Relaxed crystal structures

CuMg5Sn11TaO30 (Cm), relaxed in HSE06:
{"group": "Cm", "cell": {"a": 10.315, "b": 11.756, "c": 10.278, "beta": 89.81}, "sites": [["Cu", "2a", 0.1771, 0, 0.251], ["Mg", "2a", 0.8129, 0, 0.7504], ["Ta", "2a", 0.1353, 0, 0.5671], ["Sn", "2a", 0.8625, 0, 0.0624], ["Sn", "2a", 0.1347, 0, 0.9361], ["Sn", "2a", 0.8594, 0, 0.4346], ["O", "2a", 0.7761, 0, 0.2513], ["O", "2a", 0.2166, 0, 0.7472], ["O", "2a", 0.0464, 0, 0.1112], ["O", "2a", 0.9594, 0, 0.6192], ["O", "2a", 0.0479, 0, 0.3982], ["O", "2a", 0.9485, 0, 0.8826], ["O", "2a", 0.3106, 0, 0.0504], ["O", "2a", 0.6973, 0, 0.5681], ["O", "2a", 0.3085, 0, 0.4497], ["O", "2a", 0.6929, 0, 0.9297], ["Mg", "4b", 0.1869, 0.3337, 0.2467], ["Mg", "4b", 0.8143, 0.3329, 0.7516], ["Sn", "4b", 0.1357, 0.3323, 0.5679], ["Sn", "4b", 0.8644, 0.334, 0.0662], ["Sn", "4b", 0.1352, 0.3325, 0.9324], ["Sn", "4b", 0.8681, 0.3344, 0.4298], ["O", "4b", 0.787, 0.3213, 0.2506], ["O", "4b", 0.2242, 0.3307, 0.7478], ["O", "4b", 0.0515, 0.3353, 0.1127], ["O", "4b", 0.9474, 0.333, 0.6125], ["O", "4b", 0.0563, 0.3356, 0.387], ["O", "4b", 0.9492, 0.3299, 0.8848], ["O", "4b", 0.3036, 0.334, 0.0588], ["O", "4b", 0.6883, 0.3386, 0.5625], ["O", "4b", 0.3086, 0.3327, 0.4473], ["O", "4b", 0.6947, 0.3335, 0.9339]]}

Mg5InRhSn11O30 (Cm), relaxed in HSE06:
{"group": "Cm", "cell": {"a": 10.295, "b": 11.828, "c": 10.233, "beta": 90.38}, "sites": [["In", "2a", 0.1923, 0, 0.249], ["Mg", "2a", 0.8167, 0, 0.7449], ["Rh", "2a", 0.144, 0, 0.5609], ["Sn", "2a", 0.8608, 0, 0.0648], ["Sn", "2a", 0.1337, 0, 0.9221], ["Sn", "2a", 0.8674, 0, 0.4399], ["O", "2a", 0.7792, 0, 0.2505], ["O", "2a", 0.2307, 0, 0.7497], ["O", "2a", 0.0509, 0, 0.1069], ["O", "2a", 0.9565, 0, 0.6153], ["O", "2a", 0.054, 0, 0.3889], ["O", "2a", 0.9451, 0, 0.8854], ["O", "2a", 0.3097, 0, 0.0643], ["O", "2a", 0.6961, 0, 0.5668], ["O", "2a", 0.3096, 0, 0.4401], ["O", "2a", 0.6914, 0, 0.9379], ["Mg", "4b", 0.1856, 0.3373, 0.252], ["Mg", "4b", 0.8101, 0.3373, 0.7468], ["Sn", "4b", 0.1346, 0.3331, 0.5666], ["Sn", "4b", 0.8658, 0.3314, 0.0629], ["Sn", "4b", 0.1356, 0.3329, 0.9313], ["Sn", "4b", 0.8624, 0.3311, 0.4389], ["O", "4b", 0.7774, 0.3317, 0.2489], ["O", "4b", 0.2244, 0.3325, 0.7505], ["O", "4b", 0.0523, 0.3317, 0.113], ["O", "4b", 0.9488, 0.3325, 0.6167], ["O", "4b", 0.0481, 0.3366, 0.3858], ["O", "4b", 0.948, 0.3326, 0.8838], ["O", "4b", 0.3059, 0.3335, 0.0632], ["O", "4b", 0.6906, 0.3313, 0.5591], ["O", "4b", 0.3048, 0.3347, 0.434], ["O", "4b", 0.6932, 0.3342, 0.9376]]}

Mg6RhSn10SbO30 (Cm), relaxed in HSE06:
{"group": "Cm", "cell": {"a": 10.25, "b": 11.801, "c": 10.156, "beta": 90.28}, "sites": [["Mg", "2a", 0.189, 0, 0.252], ["Mg", "2a", 0.8162, 0, 0.7507], ["Rh", "2a", 0.1435, 0, 0.5591], ["Sn", "2a", 0.8679, 0, 0.068], ["Sn", "2a", 0.1382, 0, 0.9299], ["Sb", "2a", 0.8693, 0, 0.4408], ["O", "2a", 0.7838, 0, 0.2608], ["O", "2a", 0.2304, 0, 0.7506], ["O", "2a", 0.055, 0, 0.1142], ["O", "2a", 0.9526, 0, 0.6134], ["O", "2a", 0.0497, 0, 0.3859], ["O", "2a", 0.9496, 0, 0.886], ["O", "2a", 0.3078, 0, 0.0659], ["O", "2a", 0.7007, 0, 0.56], ["O", "2a", 0.3068, 0, 0.4407], ["O", "2a", 0.695, 0, 0.9394], ["Mg", "4b", 0.1883, 0.333, 0.2525], ["Mg", "4b", 0.81, 0.3382, 0.7496], ["Sn", "4b", 0.1344, 0.3325, 0.5689], ["Sn", "4b", 0.8644, 0.333, 0.0684], ["Sn", "4b", 0.1356, 0.3339, 0.9349], ["Sn", "4b", 0.8631, 0.3341, 0.4368], ["O", "4b", 0.7747, 0.3327, 0.2526], ["O", "4b", 0.2248, 0.335, 0.7511], ["O", "4b", 0.0522, 0.3345, 0.1168], ["O", "4b", 0.9481, 0.3345, 0.6175], ["O", "4b", 0.0514, 0.3378, 0.3871], ["O", "4b", 0.9479, 0.332, 0.8868], ["O", "4b", 0.3071, 0.3349, 0.0693], ["O", "4b", 0.6907, 0.3309, 0.5586], ["O", "4b", 0.3133, 0.3374, 0.4376], ["O", "4b", 0.6943, 0.332, 0.9386]]}

Mg6Sn10IrSbO30 (Cm), relaxed in HSE06:
{"group": "Cm", "cell": {"a": 10.263, "b": 11.813, "c": 10.157, "beta": 90.19}, "sites": [["Mg", "2a", 0.189, 0, 0.252], ["Mg", "2a", 0.8161, 0, 0.7514], ["Ir", "2a", 0.1439, 0, 0.5603], ["Sn", "2a", 0.8681, 0, 0.0682], ["Sn", "2a", 0.1387, 0, 0.9303], ["Sb", "2a", 0.8688, 0, 0.4405], ["O", "2a", 0.7834, 0, 0.2605], ["O", "2a", 0.2327, 0, 0.7516], ["O", "2a", 0.0551, 0, 0.1143], ["O", "2a", 0.9516, 0, 0.6139], ["O", "2a", 0.0495, 0, 0.3856], ["O", "2a", 0.9503, 0, 0.8861], ["O", "2a", 0.308, 0, 0.066], ["O", "2a", 0.7001, 0, 0.5602], ["O", "2a", 0.309, 0, 0.443], ["O", "2a", 0.6955, 0, 0.9403], ["Mg", "4b", 0.1884, 0.3329, 0.2528], ["Mg", "4b", 0.8107, 0.3376, 0.7505], ["Sn", "4b", 0.1342, 0.3329, 0.5694], ["Sn", "4b", 0.8647, 0.3331, 0.0688], ["Sn", "4b", 0.136, 0.3339, 0.9356], ["Sn", "4b", 0.8636, 0.3336, 0.437], ["O", "4b", 0.7749, 0.3333, 0.2531], ["O", "4b", 0.2248, 0.3354, 0.7517], ["O", "4b", 0.0523, 0.3344, 0.1174], ["O", "4b", 0.9481, 0.3335, 0.6179], ["O", "4b", 0.0517, 0.3377, 0.3875], ["O", "4b", 0.9486, 0.3319, 0.8874], ["O", "4b", 0.3073, 0.3347, 0.0697], ["O", "4b", 0.6909, 0.3302, 0.5592], ["O", "4b", 0.313, 0.3374, 0.4374], ["O", "4b", 0.6948, 0.332, 0.9388]]}

BiMg6RhSn10O30 (Cm), relaxed in HSE06:
{"group": "Cm", "cell": {"a": 10.287, "b": 11.854, "c": 10.178, "beta": 90.15}, "sites": [["Mg", "2a", 0.191, 0, 0.252], ["Mg", "2a", 0.8118, 0, 0.7571], ["Rh", "2a", 0.1452, 0, 0.5689], ["Sn", "2a", 0.8639, 0, 0.0712], ["Sn", "2a", 0.1356, 0, 0.9364], ["Bi", "2a", 0.8716, 0, 0.4441], ["O", "2a", 0.7763, 0, 0.2589], ["O", "2a", 0.2304, 0, 0.7588], ["O", "2a", 0.0505, 0, 0.1205], ["O", "2a", 0.9592, 0, 0.6264], ["O", "2a", 0.0639, 0, 0.3949], ["O", "2a", 0.9475, 0, 0.891], ["O", "2a", 0.3052, 0, 0.0711], ["O", "2a", 0.6959, 0, 0.5752], ["O", "2a", 0.3102, 0, 0.4541], ["O", "2a", 0.6925, 0, 0.9444], ["Mg", "4b", 0.1839, 0.3308, 0.2585], ["Mg", "4b", 0.8082, 0.3376, 0.7566], ["Sn", "4b", 0.1313, 0.3316, 0.5761], ["Sn", "4b", 0.8622, 0.333, 0.0736], ["Sn", "4b", 0.1335, 0.3333, 0.9411], ["Sn", "4b", 0.8604, 0.3351, 0.4438], ["O", "4b", 0.7737, 0.3351, 0.2579], ["O", "4b", 0.2227, 0.3335, 0.7582], ["O", "4b", 0.0494, 0.3332, 0.1225], ["O", "4b", 0.9455, 0.3303, 0.6242], ["O", "4b", 0.0481, 0.3373, 0.3942], ["O", "4b", 0.9463, 0.3328, 0.893], ["O", "4b", 0.3043, 0.3341, 0.0736], ["O", "4b", 0.6885, 0.3319, 0.5675], ["O", "4b", 0.304, 0.3324, 0.4415], ["O", "4b", 0.6917, 0.3326, 0.9453]]}

Mg5Sn12GeO30 (Amm2), relaxed in HSE06:
{"group": "Amm2", "cell": {"a": 10.283, "b": 11.872, "c": 10.32}, "sites": [["Mg", "2a", 0, 0, 0], ["Mg", "4d", 0, 0.1687, 0.4992], ["Mg", "4e", 0.5, 0.1625, 0.1284], ["Sn", "4c", 0.1802, 0, 0.6753], ["Sn", "4c", 0.3107, 0, 0.9571], ["Sn", "8f", 0.1819, 0.1677, 0.1792], ["Sn", "8f", 0.3158, 0.1673, 0.4494], ["Ge", "2b", 0.5, 0, 0.6483], ["O", "2a", 0, 0, 0.5873], ["O", "2b", 0.5, 0, 0.0377], ["O", "4c", 0.1358, 0, 0.8628], ["O", "4c", 0.1805, 0, 0.1221], ["O", "4c", 0.2931, 0, 0.5008], ["O", "4c", 0.3644, 0, 0.7688], ["O", "4d", 0, 0.1686, 0.0901], ["O", "4e", 0.5, 0.1852, 0.5274], ["O", "8f", 0.1354, 0.1724, 0.3656], ["O", "8f", 0.1884, 0.1664, 0.622], ["O", "8f", 0.3058, 0.1652, 0.0089], ["O", "8f", 0.3627, 0.1641, 0.262]]}

TlMg5RhSn11O30 (Cm), relaxed in HSE06:
{"group": "Cm", "cell": {"a": 10.321, "b": 11.829, "c": 10.274, "beta": 90.33}, "sites": [["Tl", "2a", 0.1908, 0, 0.2483], ["Mg", "2a", 0.8157, 0, 0.7444], ["Rh", "2a", 0.1442, 0, 0.5626], ["Sn", "2a", 0.8585, 0, 0.0621], ["Sn", "2a", 0.1327, 0, 0.9195], ["Sn", "2a", 0.8656, 0, 0.4416], ["O", "2a", 0.78, 0, 0.2499], ["O", "2a", 0.2315, 0, 0.7491], ["O", "2a", 0.0478, 0, 0.1018], ["O", "2a", 0.9557, 0, 0.6158], ["O", "2a", 0.0524, 0, 0.3934], ["O", "2a", 0.9444, 0, 0.8832], ["O", "2a", 0.312, 0, 0.0604], ["O", "2a", 0.6951, 0, 0.5678], ["O", "2a", 0.3109, 0, 0.4463], ["O", "2a", 0.6904, 0, 0.9366], ["Mg", "4b", 0.1855, 0.338, 0.252], ["Mg", "4b", 0.8111, 0.3367, 0.747], ["Sn", "4b", 0.1345, 0.3327, 0.567], ["Sn", "4b", 0.867, 0.331, 0.0621], ["Sn", "4b", 0.1358, 0.3323, 0.9308], ["Sn", "4b", 0.8631, 0.3306, 0.4396], ["O", "4b", 0.7827, 0.327, 0.2489], ["O", "4b", 0.2239, 0.3321, 0.7503], ["O", "4b", 0.0532, 0.3314, 0.1122], ["O", "4b", 0.9491, 0.3308, 0.6168], ["O", "4b", 0.0486, 0.3369, 0.3865], ["O", "4b", 0.9487, 0.3315, 0.8836], ["O", "4b", 0.3055, 0.3336, 0.0603], ["O", "4b", 0.6911, 0.3314, 0.5591], ["O", "4b", 0.3042, 0.3351, 0.4356], ["O", "4b", 0.6938, 0.3348, 0.937]]}

Mg5PdSn12O30 (Amm2), relaxed in HSE06:
{"group": "Amm2", "cell": {"a": 10.238, "b": 11.844, "c": 10.339}, "sites": [["Mg", "2a", 0, 0, 0], ["Mg", "4d", 0, 0.1654, 0.4975], ["Mg", "4e", 0.5, 0.1619, 0.1257], ["Pd", "2b", 0.5, 0, 0.6388], ["Sn", "4c", 0.1825, 0, 0.6765], ["Sn", "4c", 0.3108, 0, 0.9531], ["Sn", "8f", 0.1818, 0.1676, 0.1761], ["Sn", "8f", 0.3189, 0.1682, 0.4459], ["O", "2a", 0, 0, 0.5866], ["O", "2b", 0.5, 0, 0.0352], ["O", "4c", 0.1338, 0, 0.8619], ["O", "4c", 0.1777, 0, 0.1197], ["O", "4c", 0.3334, 0, 0.5111], ["O", "4c", 0.3607, 0, 0.7663], ["O", "4d", 0, 0.1721, 0.0882], ["O", "4e", 0.5, 0.197, 0.5153], ["O", "8f", 0.1369, 0.1632, 0.3639], ["O", "8f", 0.1894, 0.1639, 0.6171], ["O", "8f", 0.2995, 0.1646, 0.0047], ["O", "8f", 0.3625, 0.1646, 0.2576]]}

PbMg7PdSn15O40 (Pm), relaxed in HSE06:
{"group": "Pm", "cell": {"a": 10.363, "b": 7.899, "c": 10.246, "beta": 89.9}, "sites": [["Pd", "1a", 0.1732, 0, 0.2503], ["Mg", "1a", 0.8092, 0, 0.754], ["Pb", "1a", 0.1296, 0, 0.5726], ["Sn", "1a", 0.1354, 0, 0.9357], ["Sn", "1a", 0.854, 0, 0.4323], ["Sn", "1a", 0.8584, 0, 0.0647], ["O", "1a", 0.2291, 0, 0.7573], ["O", "1a", 0.7719, 0, 0.2482], ["O", "1a", 0.9356, 0, 0.6129], ["O", "1a", 0.9492, 0, 0.8865], ["O", "1a", 0.6897, 0, 0.5584], ["O", "1a", 0.6949, 0, 0.9369], ["O", "1a", 0.3034, 0, 0.4098], ["O", "1a", 0.3007, 0, 0.0844], ["O", "1a", 0.0412, 0, 0.3852], ["O", "1a", 0.0449, 0, 0.1126], ["Mg", "2c", 0.3166, 0.2472, 0.7506], ["Mg", "2c", 0.6867, 0.2557, 0.2492], ["Sn", "2c", 0.6355, 0.2511, 0.5668], ["Sn", "2c", 0.6357, 0.2509, 0.9329], ["Sn", "2c", 0.3671, 0.2519, 0.431], ["Sn", "2c", 0.3661, 0.2523, 0.0681], ["O", "2c", 0.7236, 0.2468, 0.7499], ["O", "2c", 0.2971, 0.2951, 0.2496], ["O", "2c", 0.4496, 0.236, 0.613], ["O", "2c", 0.4496, 0.2372, 0.8867], ["O", "2c", 0.1988, 0.2499, 0.5653], ["O", "2c", 0.1945, 0.2457, 0.9391], ["O", "2c", 0.806, 0.2524, 0.4361], ["O", "2c", 0.8067, 0.2515, 0.0621], ["O", "2c", 0.5546, 0.2569, 0.3866], ["O", "2c", 0.554, 0.2531, 0.1126], ["Mg", "1b", 0.1852, 0.5, 0.2503], ["Mg", "1b", 0.8151, 0.5, 0.75], ["Sn", "1b", 0.1396, 0.5, 0.5687], ["Sn", "1b", 0.1392, 0.5, 0.9327], ["Sn", "1b", 0.8677, 0.5, 0.4345], ["Sn", "1b", 0.8677, 0.5, 0.0651], ["O", "1b", 0.2265, 0.5, 0.7514], ["O", "1b", 0.7808, 0.5, 0.2494], ["O", "1b", 0.9518, 0.5, 0.6149], ["O", "1b", 0.9518, 0.5, 0.8851], ["O", "1b", 0.6964, 0.5, 0.5685], ["O", "1b", 0.6959, 0.5, 0.9322], ["O", "1b", 0.3126, 0.5, 0.46], ["O", "1b", 0.3126, 0.5, 0.0384], ["O", "1b", 0.0546, 0.5, 0.3881], ["O", "1b", 0.0541, 0.5, 0.113]]}

BiMg8RhSn14O40 (Pm), relaxed in HSE06:
{"group": "Pm", "cell": {"a": 10.285, "b": 7.896, "c": 10.187, "beta": 89.63}, "sites": [["Mg", "1a", 0.1781, 0, 0.2481], ["Mg", "1a", 0.8006, 0, 0.7584], ["Bi", "1a", 0.1222, 0, 0.5743], ["Rh", "1a", 0.1313, 0, 0.9423], ["Sn", "1a", 0.8469, 0, 0.4313], ["Sn", "1a", 0.8589, 0, 0.0623], ["O", "1a", 0.2211, 0, 0.7512], ["O", "1a", 0.7656, 0, 0.2483], ["O", "1a", 0.9299, 0, 0.6151], ["O", "1a", 0.9444, 0, 0.8845], ["O", "1a", 0.6801, 0, 0.5644], ["O", "1a", 0.6834, 0, 0.9344], ["O", "1a", 0.2944, 0, 0.4399], ["O", "1a", 0.2965, 0, 0.0598], ["O", "1a", 0.0391, 0, 0.3884], ["O", "1a", 0.0442, 0, 0.1158], ["Mg", "2c", 0.2991, 0.2527, 0.7555], ["Mg", "2c", 0.6741, 0.2485, 0.2479], ["Sn", "2c", 0.6223, 0.25, 0.5691], ["Sn", "2c", 0.6227, 0.2495, 0.9362], ["Sn", "2c", 0.3538, 0.2519, 0.4325], ["Sn", "2c", 0.348, 0.2504, 0.0648], ["O", "2c", 0.7113, 0.2508, 0.751], ["O", "2c", 0.2624, 0.2466, 0.2529], ["O", "2c", 0.4336, 0.2522, 0.6146], ["O", "2c", 0.437, 0.2554, 0.8853], ["O", "2c", 0.1799, 0.2523, 0.565], ["O", "2c", 0.1779, 0.2536, 0.9401], ["O", "2c", 0.7943, 0.2494, 0.4379], ["O", "2c", 0.7917, 0.2493, 0.0654], ["O", "2c", 0.5409, 0.2482, 0.3868], ["O", "2c", 0.5353, 0.2469, 0.1159], ["Mg", "1b", 0.1732, 0.5, 0.2503], ["Mg", "1b", 0.7981, 0.5, 0.7527], ["Sn", "1b", 0.12, 0.5, 0.5691], ["Sn", "1b", 0.1193, 0.5, 0.937], ["Sn", "1b", 0.8497, 0.5, 0.4339], ["Sn", "1b", 0.8489, 0.5, 0.0678], ["O", "1b", 0.2097, 0.5, 0.7498], ["O", "1b", 0.7598, 0.5, 0.2521], ["O", "1b", 0.9329, 0.5, 0.6158], ["O", "1b", 0.9332, 0.5, 0.8871], ["O", "1b", 0.6795, 0.5, 0.5637], ["O", "1b", 0.6795, 0.5, 0.9388], ["O", "1b", 0.2923, 0.5, 0.4368], ["O", "1b", 0.292, 0.5, 0.0707], ["O", "1b", 0.0381, 0.5, 0.388], ["O", "1b", 0.0343, 0.5, 0.1188]]}

BiMg8RhSn14O40 (P1), relaxed in HSE06:
{"group": "P1", "cell": {"a": 10.282, "b": 7.894, "c": 10.2, "alpha": 90, "beta": 90.02, "gamma": 89.91}, "sites": [["Rh", "1a", 0.1446, 0.0005, 0.56], ["Bi", "1a", 0.3628, 0.2509, 0.4356], ["Mg", "1a", 0.1864, -0.004, 0.2459], ["Mg", "1a", 0.8194, -0.0029, 0.7464], ["Mg", "1a", 0.1846, 0.5067, 0.2494], ["Mg", "1a", 0.8114, 0.5017, 0.7521], ["Mg", "1a", 0.6913, 0.2464, 0.2481], ["Mg", "1a", 0.3084, 0.2451, 0.7508], ["Mg", "1a", 0.6875, 0.7542, 0.2509], ["Mg", "1a", 0.3108, 0.7565, 0.748], ["Sn", "1a", 0.8657, -0.0008, 0.0659], ["Sn", "1a", 0.1368, -0.0002, 0.9278], ["Sn", "1a", 0.8738, -0.0013, 0.4362], ["Sn", "1a", 0.1289, 0.504, 0.5689], ["Sn", "1a", 0.863, 0.5006, 0.0665], ["Sn", "1a", 0.1352, 0.501, 0.9337], ["Sn", "1a", 0.8616, 0.5004, 0.4322], ["Sn", "1a", 0.6422, 0.2489, 0.5691], ["Sn", "1a", 0.3644, 0.2499, 0.063], ["Sn", "1a", 0.6368, 0.2494, 0.9341], ["Sn", "1a", 0.6364, 0.7514, 0.5665], ["Sn", "1a", 0.3644, 0.7505, 0.066], ["Sn", "1a", 0.6354, 0.751, 0.9334], ["Sn", "1a", 0.3634, 0.7499, 0.4358], ["O", "1a", 0.7809, 0.0003, 0.2514], ["O", "1a", 0.232, 0.0007, 0.7515], ["O", "1a", 0.0531, -0.0001, 0.111], ["O", "1a", 0.9573, -0.0031, 0.6141], ["O", "1a", 0.06, 0.0016, 0.3858], ["O", "1a", 0.9486, -0.0005, 0.8851], ["O", "1a", 0.3072, 0.0009, 0.0623], ["O", "1a", 0.697, 0.0001, 0.5684], ["O", "1a", 0.3108, -0.0006, 0.4469], ["O", "1a", 0.6941, 0.0001, 0.9362], ["O", "1a", 0.7732, 0.4993, 0.2494], ["O", "1a", 0.2218, 0.4998, 0.7498], ["O", "1a", 0.0502, 0.501, 0.1146], ["O", "1a", 0.9428, 0.4996, 0.6143], ["O", "1a", 0.0492, 0.5008, 0.3854], ["O", "1a", 0.948, 0.5006, 0.8859], ["O", "1a", 0.3059, 0.4996, 0.0685], ["O", "1a", 0.6908, 0.4998, 0.5605], ["O", "1a", 0.3062, 0.5015, 0.4286], ["O", "1a", 0.6932, 0.5001, 0.9378], ["O", "1a", 0.274, 0.245, 0.2492], ["O", "1a", 0.7271, 0.2525, 0.7515], ["O", "1a", 0.5508, 0.2481, 0.1154], ["O", "1a", 0.4519, 0.257, 0.6178], ["O", "1a", 0.554, 0.2446, 0.3866], ["O", "1a", 0.4499, 0.2526, 0.8835], ["O", "1a", 0.8062, 0.2496, 0.0643], ["O", "1a", 0.1896, 0.2543, 0.5612], ["O", "1a", 0.8057, 0.2488, 0.436], ["O", "1a", 0.1942, 0.2521, 0.9368], ["O", "1a", 0.2759, 0.7549, 0.251], ["O", "1a", 0.7249, 0.7478, 0.7502], ["O", "1a", 0.5515, 0.7522, 0.1148], ["O", "1a", 0.4493, 0.7434, 0.6153], ["O", "1a", 0.5503, 0.7567, 0.3859], ["O", "1a", 0.4483, 0.748, 0.8851], ["O", "1a", 0.8058, 0.7505, 0.0641], ["O", "1a", 0.1915, 0.747, 0.559], ["O", "1a", 0.805, 0.7507, 0.4356], ["O", "1a", 0.1942, 0.7487, 0.938]]}

BiMg8RhSn14O40 (Pm), relaxed in r2SCAN:
{"group": "Pm", "cell": {"a": 10.327, "b": 7.89, "c": 10.23, "beta": 89.92}, "sites": [["Mg", "1a", 0.1877, 0, 0.2515], ["Mg", "1a", 0.815, 0, 0.7507], ["Rh", "1a", 0.139, 0, 0.5622], ["Sn", "1a", 0.1349, 0, 0.9327], ["Sn", "1a", 0.8678, 0, 0.4377], ["Sn", "1a", 0.8648, 0, 0.0687], ["O", "1a", 0.2283, 0, 0.7542], ["O", "1a", 0.7773, 0, 0.253], ["O", "1a", 0.9559, 0, 0.6171], ["O", "1a", 0.9471, 0, 0.8874], ["O", "1a", 0.6972, 0, 0.5715], ["O", "1a", 0.6936, 0, 0.9373], ["O", "1a", 0.307, 0, 0.4434], ["O", "1a", 0.3054, 0, 0.066], ["O", "1a", 0.0555, 0, 0.3889], ["O", "1a", 0.0515, 0, 0.1165], ["Mg", "2c", 0.3109, 0.2412, 0.7529], ["Mg", "2c", 0.6858, 0.2452, 0.2518], ["Sn", "2c", 0.6331, 0.2482, 0.5694], ["Sn", "2c", 0.6338, 0.2487, 0.9362], ["Sn", "2c", 0.3636, 0.2484, 0.4345], ["Sn", "2c", 0.3627, 0.2492, 0.069], ["O", "2c", 0.7229, 0.2524, 0.7524], ["O", "2c", 0.2728, 0.2468, 0.2526], ["O", "2c", 0.4455, 0.2541, 0.6166], ["O", "2c", 0.4472, 0.2499, 0.8876], ["O", "2c", 0.1905, 0.2426, 0.567], ["O", "2c", 0.1924, 0.2507, 0.9413], ["O", "2c", 0.8032, 0.2487, 0.4377], ["O", "2c", 0.8043, 0.2496, 0.0662], ["O", "2c", 0.5506, 0.241, 0.3874], ["O", "2c", 0.5498, 0.248, 0.1176], ["Mg", "1b", 0.187, 0.5, 0.252], ["Mg", "1b", 0.8053, 0.5, 0.7575], ["Bi", "1b", 0.1269, 0.5, 0.5718], ["Sn", "1b", 0.1347, 0.5, 0.9398], ["Sn", "1b", 0.8534, 0.5, 0.4314], ["Sn", "1b", 0.8617, 0.5, 0.0682], ["O", "1b", 0.2291, 0.5, 0.7602], ["O", "1b", 0.7676, 0.5, 0.2497], ["O", "1b", 0.9321, 0.5, 0.6154], ["O", "1b", 0.9479, 0.5, 0.8869], ["O", "1b", 0.6858, 0.5, 0.5611], ["O", "1b", 0.6921, 0.5, 0.9389], ["O", "1b", 0.3064, 0.5, 0.4294], ["O", "1b", 0.3046, 0.5, 0.071], ["O", "1b", 0.0419, 0.5, 0.382], ["O", "1b", 0.0482, 0.5, 0.1192]]}

TlMg7RhSn15O40 (Pm), relaxed in r2SCAN:
{"group": "Pm", "cell": {"a": 10.344, "b": 7.898, "c": 10.277, "beta": 90.24}, "sites": [["Mg", "1a", 0.187, 0, 0.254], ["Mg", "1a", 0.8171, 0, 0.7509], ["Rh", "1a", 0.1417, 0, 0.5641], ["Sn", "1a", 0.1335, 0, 0.9326], ["Sn", "1a", 0.871, 0, 0.4418], ["Sn", "1a", 0.8646, 0, 0.0719], ["O", "1a", 0.2287, 0, 0.7573], ["O", "1a", 0.7783, 0, 0.2558], ["O", "1a", 0.9547, 0, 0.6195], ["O", "1a", 0.9455, 0, 0.8908], ["O", "1a", 0.6965, 0, 0.5733], ["O", "1a", 0.6932, 0, 0.9395], ["O", "1a", 0.308, 0, 0.4477], ["O", "1a", 0.3044, 0, 0.0637], ["O", "1a", 0.0567, 0, 0.3895], ["O", "1a", 0.0526, 0, 0.1171], ["Mg", "2c", 0.3079, 0.2414, 0.7515], ["Mg", "2c", 0.6841, 0.2448, 0.256], ["Sn", "2c", 0.6342, 0.2469, 0.5719], ["Sn", "2c", 0.6337, 0.2473, 0.9359], ["Sn", "2c", 0.3627, 0.2464, 0.4447], ["Sn", "2c", 0.3648, 0.2464, 0.0661], ["O", "2c", 0.7237, 0.2519, 0.7548], ["O", "2c", 0.2811, 0.2388, 0.2535], ["O", "2c", 0.4483, 0.2509, 0.6228], ["O", "2c", 0.4465, 0.2489, 0.887], ["O", "2c", 0.189, 0.2548, 0.5644], ["O", "2c", 0.1908, 0.2528, 0.9425], ["O", "2c", 0.8016, 0.249, 0.4406], ["O", "2c", 0.8031, 0.2492, 0.0678], ["O", "2c", 0.5484, 0.2444, 0.3915], ["O", "2c", 0.5507, 0.2464, 0.1174], ["Tl", "1b", 0.188, 0.5, 0.2552], ["Mg", "1b", 0.8064, 0.5, 0.7544], ["Sn", "1b", 0.1272, 0.5, 0.5767], ["Sn", "1b", 0.1302, 0.5, 0.9312], ["Sn", "1b", 0.8521, 0.5, 0.4404], ["Sn", "1b", 0.8536, 0.5, 0.0686], ["O", "1b", 0.2219, 0.5, 0.7549], ["O", "1b", 0.7694, 0.5, 0.2537], ["O", "1b", 0.9401, 0.5, 0.62], ["O", "1b", 0.9421, 0.5, 0.8889], ["O", "1b", 0.6872, 0.5, 0.5677], ["O", "1b", 0.6882, 0.5, 0.9408], ["O", "1b", 0.3098, 0.5, 0.4416], ["O", "1b", 0.3085, 0.5, 0.0644], ["O", "1b", 0.0397, 0.5, 0.3954], ["O", "1b", 0.0429, 0.5, 0.1111]]}
